Relaxed structures: amorphous Si5Se58S37

A learned potential made each cell by melting and quenching, and DFT then relaxed it at 0 K.

A cell of the glass, with its volume free (37 S, 58 Se and 5 Si atoms), relaxed in r2SCAN+rVV10:
100
Lattice="14.2895 0 0 0 14.2895 0 0 0 14.2895" pbc="T T T"
Se 3.866 2.428 0.068
Se 13.949 2.141 0.225
Se 3.114 13.634 0.19
Se 6.131 5.399 0.488
Se 1.291 8.531 0.464
S 2.62 4.247 0.589
S 13.908 11.893 0.555
Se 8.525 13.205 0.671
Se 3.252 11.412 1.034
Se 10.17 11.843 1.351
Si 1.109 3.208 1.644
Se 10.995 6.609 1.644
Se 12.752 1.006 1.925
Se 4.428 8.143 2.083
S 11.743 8.533 2.383
Se 10.91 2.348 2.495
S 14.275 4.78 2.624
Si 6.534 6.084 2.637
S 6.59 8.216 2.598
Se 13.793 11.394 2.714
Se 6.539 1.895 3.003
S 1.984 1.926 3.105
S 5.894 12.848 3.11
S 8.383 5.261 3.296
S 5.043 0.364 3.53
S 10.54 12.44 3.624
S 0.689 12.964 3.704
S 11.394 3.805 4.092
S 5.25 5.274 4.149
Se 12.985 8.151 4.172
S 9.015 13.557 4.184
Se 2.569 11.988 4.284
S 0.744 4.531 4.532
Se 7.249 12.246 4.749
Se 0.481 2.37 4.77
Si 7.116 4.513 4.869
S 7.279 2.401 5.07
S 4.789 9.858 5.07
S 9.591 8.554 5.292
S 1.5 10.292 5.394
S 2.534 7.098 5.578
Se 11.315 7.272 5.656
Se 10.787 2.94 6.016
Si 3.089 9.06 6.124
Se 6.236 8.576 6.171
Se 9.951 10.412 6.432
Se 2.914 0.86 6.601
S 7.749 5.372 6.744
Se 0.845 7.862 6.841
Se 12.85 2.81 7.199
Se 13.562 5.099 7.195
Se 13.735 11.635 7.297
S 11.458 14.128 7.255
Se 5.021 0.531 7.584
Se 5.292 12.499 7.809
Se 7.518 3.758 8.218
S 3.502 9.043 8.245
Se 8.197 13.86 8.172
Se 5.741 9.406 8.305
Se 1.414 0.449 8.359
S 10.107 0.787 8.389
Se 9.036 9.993 8.571
Se 1.282 12.406 8.558
Se 11.938 12.35 8.591
Se 5.159 3.701 8.684
Se 4.568 5.951 8.825
S 13.285 5.986 9.208
S 10.387 8.511 9.481
Se 1.131 6.231 9.773
S 4.321 12.495 9.916
Se 12.244 9.528 10.129
Se 10.956 3.573 10.183
Se 7.944 13.288 10.417
S 13.045 0.723 10.499
S 12.896 2.689 10.929
S 4.642 10.788 10.932
Se 4.91 6.683 11.013
Se 7.335 6.68 10.963
Se 6.34 0.557 11.169
Se 1.424 9.122 11.239
Se 1.954 2.912 11.273
Se 1.292 5.121 11.85
Se 7.604 2.398 11.892
Se 8.109 10.033 11.923
Se 4.148 2.913 12.04
S 10.154 4.536 11.962
S 10.982 12.493 12.027
S 1.307 11.178 12.165
Se 11.327 6.391 12.322
Se 11.792 10.458 12.254
Se 12.685 13.868 12.388
S 7.899 7.937 12.624
Se 6.128 11.069 12.588
Se 0.039 8.026 12.791
S 5.108 14.084 14.015
S 8.02 2.087 14.064
S 9.587 0.84 14.22
Se 4.596 7.147 14.233
Si 1.321 10.75 14.247
Se 12.466 5.807 14.284

A cell of the glass, with its volume free (37 S, 58 Se and 5 Si atoms), relaxed in r2SCAN+rVV10:
100
Lattice="14.3555 0 0 0 14.3555 0 0 0 14.3555" pbc="T T T"
S 6.481 4.984 0.169
Se 12.278 5.472 0.208
S 2.77 10.45 0.305
Se 0.724 0.727 0.434
S 0.701 2.957 0.697
Se 13.254 10.646 0.779
Si 12.953 3.389 0.867
S 0.543 7.741 0.9
Se 4.216 1.959 1.003
S 1.662 5.984 1.04
Se 5.906 8.419 1.105
S 8.205 8.351 1.118
Se 8.08 2.28 1.245
Se 5.362 6.235 1.652
Se 3.833 14.098 1.713
Se 5.903 13.084 1.941
Se 8.948 6.705 2.28
Se 12.374 13.756 2.291
S 0.179 14.335 2.412
S 12.655 11.603 2.659
S 4.792 3.111 2.784
Se 9.109 0.989 2.982
Se 12.817 3.062 3.113
Se 2.765 8.144 3.49
Se 10.786 4.117 3.665
Se 13.027 6.775 3.725
Se 9.621 11.428 3.718
Se 1.663 10.152 3.752
Se 2.941 3.503 3.913
Se 11.427 8.474 3.958
S 9.492 7.463 4.304
Se 6.372 13.13 4.294
Se 7.386 11.041 4.399
S 9.438 2.543 4.455
Se 4.633 8.382 4.985
Se 2.903 1.586 5.249
Se 12.745 0.217 5.333
S 6.172 5.26 5.337
S 0.258 9.987 5.492
S 10.685 11.831 5.628
Se 14.057 6.427 5.825
S 10.706 13.863 5.897
S 2.468 12.75 6.005
S 0.092 3.096 6.258
Se 4.476 6.498 6.3
Se 4.526 12.256 6.829
Se 6.146 2.12 6.864
S 6.885 4.236 6.901
Si 1.354 11.163 6.915
Se 12.997 4.709 6.951
Se 13.831 1.27 7.241
Se 3.845 2.201 7.307
Se 11.753 9.094 7.415
Se 7.022 8.665 7.593
Se 7.615 12.438 7.633
S 2.632 9.869 8.043
Se 0.076 12.518 8.25
Se 10.891 1.985 8.645
Se 8.274 10.269 8.57
S 11.509 10.808 8.82
S 3.81 11.409 8.754
Se 11.944 7.292 8.874
Se 11.015 14.089 9.205
S 7.633 13.831 9.28
Se 5.355 8.029 9.354
S 8.973 2.791 9.499
S 1.108 3.469 9.495
S 8.856 6.072 9.602
Se 14.201 7.294 9.617
S 13.348 11.145 9.607
Se 2.361 5.236 9.729
S 4.476 4.324 9.769
S 5.608 14.025 9.883
Si 9.715 4.435 10.665
Se 11.992 4.46 10.911
Se 9.373 7.848 10.881
Se 2.256 13.995 10.868
S 6.015 9.307 10.959
Se 5.604 5.371 11.256
S 11.35 13.983 11.447
Se 5.895 1.113 11.468
Se 0.526 2.692 11.487
Se 13.782 7.657 11.881
Se 9.888 12.468 12.034
Se 2.538 1.694 12.102
Se 11.072 10.397 12.118
Se 3.427 12.498 12.129
Se 7.459 8.159 12.225
S 0.34 9.661 12.371
S 9.175 4.414 12.74
S 3.144 7.373 13.006
Si 11.26 4.121 13.05
S 5.354 4.046 13.158
Se 6.647 14.105 13.294
S 2.075 5.626 13.447
S 1.851 11.999 13.7
Si 1.708 8.781 13.755
Se 8.634 0.839 13.856
S 11.795 2.21 13.862
Se 11.209 9.741 14.338

A cell of the glass, with its volume free (37 S, 58 Se and 5 Si atoms), relaxed in r2SCAN+rVV10:
100
Lattice="14.3947 0 0 0 14.3947 0 0 0 14.3947" pbc="T T T"
S 5.804 13.607 0.036
S 5.993 1.242 0.053
Se 11.221 5.144 0.128
Se 5.353 7.512 0.127
S 11.994 8.949 0.371
S 2.699 0.333 0.506
Se 3.02 7.448 0.538
Se 9.682 13.746 1.23
Se 6.504 3.794 1.549
S 8.046 5.401 1.816
Se 13.611 8.468 1.814
Se 6.111 8.961 1.815
S 0.508 10.302 1.901
S 2.738 13.248 1.925
S 9.595 1.266 2.284
Se 4.437 4.622 2.288
Se 13.28 3.708 2.61
Se 0.659 5.206 2.708
Se 12.923 12.883 2.655
S 14.382 1.813 3.059
Se 9.908 7.871 3.197
Se 7.703 1.3 3.436
S 14.378 11.337 3.537
S 6.188 7.702 3.627
S 11.14 6.137 3.805
Se 3.982 10.907 3.882
Se 2.476 14.195 3.892
S 7.277 12.184 4.238
Se 4.089 3.696 4.393
S 9.993 4.543 4.356
S 4.282 7.567 4.419
Se 12.187 13.961 4.509
Se 4.698 0.237 4.551
S 1.04 5.75 4.84
S 13.83 1.162 4.87
Si 5.283 12.445 4.933
Se 9.462 9.25 5.035
Se 0.636 7.858 5.127
S 11.111 10.685 5.075
Se 8.071 14.072 5.112
Se 5.365 4.984 5.929
Si 3.721 10.392 6.076
Se 12.891 7.864 6.363
S 4.331 8.324 6.352
Se 10.032 4.3 6.553
Se 12.376 10.043 6.815
Se 1.576 10.42 6.842
Se 1.236 12.772 6.809
Se 2.604 1.846 6.92
Se 6.634 3.314 6.964
Se 12.354 3.906 6.956
S 4.952 11.884 6.988
Se 7.805 7.122 7.243
S 10.477 0.191 7.46
Se 7.134 9.424 7.533
S 0.905 2.662 8.157
Se 12.397 0.813 8.303
Se 8.924 1.479 8.431
Se 4.109 0.988 8.471
S 8.952 10.225 8.47
Se 12.815 5.403 8.718
Se 9.683 7.117 8.713
Se 5.408 2.894 8.928
Se 0.862 13.149 9.086
Se 12.933 13.116 9.377
Se 1.718 3.865 9.766
Se 3.779 9.092 9.826
S 5.938 6.561 10.037
S 9.143 8.839 9.981
S 5.245 10.652 10.385
Se 12.992 3.98 10.562
Se 8.699 1.074 10.674
Se 6.875 13.892 10.935
S 10.777 3.746 11.012
S 4.248 7.349 11.059
Se 1.46 2.193 11.531
Se 6.986 5.359 11.453
S 3.368 13.148 11.502
Se 1.029 7.946 11.787
S 13.51 9.011 11.785
Se 12.406 0.428 12.086
Se 10.908 11.246 12.143
S 4.607 11.598 12.085
Se 1.356 12.614 12.25
Se 5.111 2.079 12.486
Se 8.386 6.881 12.776
Se 4.133 4.079 13
S 12.27 7.931 13.02
Si 10.752 3.418 13.101
S 7.614 11.031 13.071
Se 12.459 12.69 13.121
Si 7.404 13.189 13.066
Se 1.744 3.679 13.247
S 8.624 3.295 13.428
Se 2.184 9.107 13.509
S 9.205 14.221 13.491
Se 0.868 0.053 13.759
S 12.079 1.898 13.796
S 9.509 10.745 13.807
Si 8.943 5.236 14.275

A cell of the glass, with its volume free (37 S, 58 Se and 5 Si atoms), relaxed in r2SCAN+rVV10:
100
Lattice="14.2854 0 0 0 14.2854 0 0 0 14.2854" pbc="T T T"
Se 1.456 9.388 0.132
S 1.984 11.538 0.158
S 6.122 13.561 0.223
Se 9.702 2.889 0.264
Se 5.322 11.51 0.502
Se 3.81 5.544 0.622
Se 12.373 5.331 0.688
Se 8.911 8.397 0.669
Se 12.089 10.275 0.673
S 10.056 13.875 0.792
S 9.13 6.249 1.13
Se 4.486 7.703 1.34
S 14.115 6.427 1.38
Se 2.948 0.06 1.68
Se 13.295 14.184 1.662
Si 10.327 1.406 1.877
S 2.549 8.585 1.869
S 3.697 2.025 2.195
S 10.77 5.766 2.225
Se 7.103 3.82 2.337
Se 7.493 9.341 2.324
Se 13.63 10.886 2.379
S 12.364 1.715 2.491
Se 1.04 4.972 2.614
S 8.578 11.292 2.667
S 7.284 1.679 2.849
Se 12.569 12.616 3.512
Se 1.513 13.988 3.556
S 9.182 1.553 3.665
Se 5.477 4.814 3.717
Se 3.907 1.906 4.499
S 0.646 5.466 4.683
Se 9.253 7.414 4.681
Se 8.733 11.807 4.761
S 3.361 14.116 4.816
Se 1.91 7.356 4.913
S 6.785 12.98 4.985
Se 3.174 10.484 5.07
S 12.61 7.99 5.249
S 6.443 4.975 5.713
S 12.047 1.128 5.922
Se 11.066 6.518 5.905
S 12.241 9.81 6.034
Se 13.948 2.256 6.106
S 1.298 11.129 6.058
Se 7.638 8.065 6.254
Se 4.922 10.475 6.609
S 5.893 12.489 6.717
Se 8.281 1.82 6.767
Se 12.264 13.411 6.813
Se 5.375 3.608 7.066
Se 1.811 7.64 7.234
Se 9.964 3.301 7.387
S 8.442 9.746 7.386
Se 13.524 4.106 7.516
S 3.59 4.839 7.692
Si 0.931 9.725 7.662
S 13.079 9.938 7.938
S 2.671 1.358 8.238
S 1.758 13.823 8.18
Se 8.674 5.101 8.353
S 9.078 13.029 8.412
Se 8.018 0.631 8.765
Se 5.27 7.475 8.924
Se 11.207 13.367 8.91
S 4.515 1.094 9.124
Se 9.226 8.456 9.1
S 4.062 5.609 9.477
Se 13.428 3.256 9.679
Se 1.818 9.983 9.661
Se 0.182 13.989 9.727
Se 7.302 4.101 9.865
Se 12.324 7.603 10.479
Se 1.349 3.361 10.557
Se 9.716 10.15 10.626
Se 4.809 8.881 10.676
Se 4.234 0.442 11.228
S 6.433 12.004 11.217
Se 10.617 4.491 11.258
Se 1.372 6.822 11.457
Se 10.443 6.885 11.595
Se 13.995 10.91 11.638
Se 0.953 12.908 11.648
S 8.623 3.97 11.795
Si 7.771 10.416 11.798
Se 11.604 0.924 11.929
S 8.241 0.458 12.113
S 13.797 7.687 12.172
Se 6.63 8.501 12.242
S 1.195 4.738 12.25
S 3.756 2.123 12.527
Se 5.101 5.31 12.905
Si 7.366 12.956 12.893
Se 13.039 2.448 13.097
Se 5.689 3.095 13.167
Se 12.33 11.774 13.21
S 3.675 11.606 13.308
Si 9.863 0.915 13.41
S 8.687 11.395 13.484
Se 0.44 1.384 14.167

A cell of the glass, with its volume free (37 S, 58 Se and 5 Si atoms), relaxed in r2SCAN+rVV10:
100
Lattice="14.4187 0 0 0 14.4187 0 0 0 14.4187" pbc="T T T"
Se 11.939 13.85 0.042
S 1.183 8.21 0.076
S 4.506 9.678 0.657
S 7.206 3.136 0.789
Se 3.638 11.733 0.788
S 12.605 5.922 0.862
Se 0.769 0.661 1.108
Se 9.901 9.393 1.068
Se 5.05 3.833 1.299
S 7.881 8.399 1.307
Se 6.861 14.132 1.296
Si 14.237 4.804 1.657
Se 1.721 11.442 2.104
Se 5.543 5.892 2.214
S 10.429 2.046 2.331
Se 4.99 0.139 2.636
S 1.204 5.901 2.826
S 12.795 11.979 2.866
S 13.748 3.25 3.032
S 9.452 5.27 3.145
Se 10.11 0.073 3.171
S 7.38 8.797 3.228
Se 7.035 10.982 3.455
Se 11.367 6.364 3.632
Se 12.346 9.999 3.764
Se 9.583 3.318 4.036
Se 5.922 1.733 4.117
Se 9.229 11.621 4.057
S 2.069 12.357 4.064
Si 0.811 4.271 4.18
Se 12.222 13.681 4.157
Se 0.061 9.096 4.336
S 2.095 1.213 4.385
S 2.668 3.192 4.354
S 5.69 5.504 4.4
Se 3.727 6.24 5.155
S 7.034 0.476 5.518
Se 2.832 10.868 5.504
S 11.332 6.42 5.811
S 4.694 12.078 6.119
Se 14.367 4.873 6.178
S 9.511 11.294 6.223
Se 2.412 0.421 6.394
Se 7.972 7.526 6.407
Se 10.204 8.23 6.353
Se 0.151 8.454 6.589
S 6.157 10.844 6.604
Se 4.261 7.867 6.725
Se 0.166 0.219 7.215
S 10.91 1.759 7.347
Se 5.882 0.344 7.44
Se 8.985 12.98 7.501
Se 1.644 3.986 7.715
S 0.211 10.377 7.708
Se 12.504 10.887 7.663
Se 11.126 14.078 7.801
Se 7.627 7.151 8.693
Se 7.38 1.453 8.833
S 6.631 3.538 8.832
Se 4.197 6.778 8.826
Se 5.668 10.359 8.837
Se 12.03 5.677 8.94
Se 9.912 4.548 8.981
S 0.605 0.514 9.338
S 10.53 2.499 9.299
Se 3.276 12.817 9.421
S 1.038 5.034 9.468
Se 7.654 9.382 9.517
Se 2.048 7.101 9.597
Se 11.612 9.899 9.627
Se 3.488 2.275 9.795
S 1.164 13.086 10.065
Se 5.315 3.635 10.569
S 10.727 11.685 10.564
Se 12.316 13.117 11.043
S 4.438 13.639 11.136
Si 11.921 5.862 11.193
Se 7.636 12.332 11.605
Se 2.308 2.88 11.72
Se 0.443 9.846 11.716
Se 10.304 7.431 11.755
Se 2.822 10.119 11.873
Se 7.265 5.793 12.016
S 13.78 6.601 11.97
Se 5.771 7.577 11.966
Se 5.332 11.968 12.27
Se 11.757 3.913 12.361
S 13.053 12.583 13.049
S 9.013 6.39 13.213
Si 13.356 5.135 13.441
Se 4.032 6.696 13.368
Se 9.834 10.345 13.399
S 8.796 12.38 13.433
Se 3.38 1.683 13.452
Si 3.131 8.754 13.727
S 0.06 9.836 13.871
S 2.073 14.387 13.896
S 6.885 1.422 14.241
S 0.656 4.147 14.204
Se 13.266 1.357 14.379

A cell of the glass, with its volume free (37 S, 58 Se and 5 Si atoms), relaxed in r2SCAN+rVV10:
100
Lattice="14.3216 0 0 0 14.3216 0 0 0 14.3216" pbc="T T T"
Se 2.996 10.031 0.044
Se 7.606 6.12 0.384
S 3.84 13.614 0.503
S 6.872 4.045 0.689
S 8.628 13.191 0.901
Se 0.045 12.025 1.13
S 11.989 3.881 1.242
S 8.546 2.989 1.262
Se 10.989 10.459 1.348
Se 12.147 12.538 1.626
Se 12.734 5.864 1.706
Se 5.942 8.887 1.815
S 5.024 0.153 1.885
S 1.692 7.111 2.05
Se 10.743 7.065 2.122
Se 3.509 4.274 2.401
Se 7.569 7.27 2.418
S 1.519 5.19 2.733
Se 13.141 1.015 2.885
Se 11.557 2.707 3.083
Se 6.905 11.42 3.159
Se 1.189 12.113 3.191
Se 4.281 8.949 3.484
S 3.959 0.227 3.658
Se 0.864 1.811 3.665
Se 6.3 3.026 4.167
Se 4.914 4.919 4.25
S 1.028 10.147 4.18
Se 11.063 7.745 4.355
Se 7.33 13.363 4.545
Si 5.617 10.366 4.724
Se 11.229 12.996 5.037
S 9.25 4.744 5.11
Si 5.156 13.547 5.136
Se 2.184 7.096 5.284
Se 11.217 5.656 5.42
Se 1.271 0.724 5.733
Se 10.139 0.676 5.766
Se 13.917 10.232 5.848
S 4.327 11.682 5.79
S 0.42 5.672 6.045
S 6.988 9.287 5.951
Se 9.983 11.363 6.114
S 7.912 5.888 6.204
Se 6.54 2.184 6.314
Se 11.739 2.068 6.677
Se 4.87 0.594 6.935
Se 2.665 8.274 7.16
S 0.873 2.114 7.336
Se 2.606 3.614 7.346
Se 11.393 8.295 7.546
Se 0.946 11.211 7.572
S 0.148 6.123 7.904
S 4.629 7.386 7.898
Se 5.926 9.128 7.927
Se 11.192 10.555 8.033
S 8.736 5.966 8.102
Se 7.788 12.986 8.302
Se 14.078 13.094 8.268
S 9.306 7.856 8.424
S 12.007 1.295 8.774
Se 1.838 4.817 9.085
S 5.928 4.301 9.359
S 9.641 13.163 9.399
Se 10.079 1.034 9.745
S 5.77 2.333 9.829
Se 4.396 12.273 9.873
Se 3.624 1.768 10.192
Se 6.398 13.245 10.308
S 13.473 12.616 10.373
Se 13.237 8.624 10.621
Se 12.498 3.954 10.711
S 10.291 4.338 10.807
S 2.762 9.284 10.84
Se 4.78 10.055 10.84
S 6.614 5.388 10.97
S 0.164 6.845 11.106
Se 5.048 6.789 11.617
Se 0.763 13.386 11.615
Se 0.128 1.419 11.824
Se 8.859 9.036 12.022
S 13.37 5.445 12.094
S 3.819 0.876 12.195
Se 7.954 1.16 12.481
Se 1.683 10.403 12.473
S 10.285 12.384 12.539
S 9.809 4.484 12.792
Se 12.493 9.22 12.759
Se 10.62 7.786 12.864
Se 3.06 2.439 13.537
S 2.291 5.423 13.455
Si 9.5 14.107 13.498
Si 9.358 2.548 13.63
S 0.914 1.771 13.802
Se 4.394 6.024 13.757
S 7.947 10.035 13.801
S 11.011 1.237 13.912
Se 4.681 11.657 14.144
Se 1.113 7.125 14.2
Si 9.47 11.464 14.286
